Relaxed crystal structures

NiRh2Se4 (C2/m), relaxed in r2SCAN:
{"group": "C2/m", "cell": {"a": 12.594, "b": 3.684, "c": 6.403, "beta": 119.88}, "sites": [["Ni", "2a", 0, 0, 0], ["Rh", "4i", 0.2603, 0, 0.2732], ["Se", "4i", 0.1262, 0, 0.4542], ["Se", "4i", 0.3699, 0, 0.0309]]}

Pt2RhSe6 (P-31m), relaxed in r2SCAN:
{"group": "P-31m", "cell": {"a": 6.47, "c": 5.163}, "sites": [["Rh", "1a", 0, 0, 0], ["Pt", "2c", "1/3", "2/3", 0], ["Se", "6k", 0.33, 0, 0.2474]]}

RhGe2Se6 (P-31m), relaxed in r2SCAN:
{"group": "P-31m", "cell": {"a": 6.362, "c": 5.649}, "sites": [["Rh", "1a", 0, 0, 0], ["Ge", "2c", "1/3", "2/3", 0], ["Se", "6k", 0.3217, 0, 0.2456]]}

Mg2RhSe4 (Imma), relaxed in r2SCAN:
{"group": "Imma", "cell": {"a": 7.031, "b": 7.935, "c": 11.24}, "sites": [["Rh", "4a", 0, 0, 0], ["Mg", "4d", 0.25, 0.25, 0.75], ["Mg", "4e", 0, 0.25, 0.3582], ["Se", "8h", 0, -0.0013, 0.2201], ["Se", "8i", 0.2274, 0.25, -0.0115]]}

Mg2PtSe4 (Imma), no spin, relaxed in r2SCAN:
{"group": "Imma", "cell": {"a": 7.594, "b": 7.763, "c": 11.019}, "sites": [["Pt", "4a", 0, 0, 0], ["Mg", "4d", 0.25, 0.25, 0.75], ["Mg", "4e", 0, 0.25, 0.3521], ["Se", "8h", 0, -0.018, 0.2294], ["Se", "8i", 0.2189, 0.25, -0.0033]]}

RhZr2Se6 (R-3), relaxed in r2SCAN:
{"group": "R-3", "cell": {"a": 6.267, "c": 19.876}, "sites": [["Rh", "3a", 0, 0, 0], ["Zr", "6c", 0, 0, 0.3332], ["Se", "18f", 0.3174, -0.0004, 0.0808]]}

PtZr2Se6 (R-3), no spin, relaxed in r2SCAN:
{"group": "R-3", "cell": {"a": 6.427, "c": 19.569}, "sites": [["Pt", "3a", 0, 0, 0], ["Zr", "6c", 0, 0, 0.3331], ["Se", "18f", 0.3161, -0.0007, 0.0794]]}
